Relaxed crystal structures

LiIr2Sb (I4/mmm), relaxed in r2SCAN:
{"group": "I4/mmm", "cell": {"a": 4.188, "c": 6.686}, "sites": [["Sb", "2a", 0, 0, 0], ["Li", "2b", 0, 0, 0.5], ["Ir", "4d", 0, 0.5, 0.25]]}
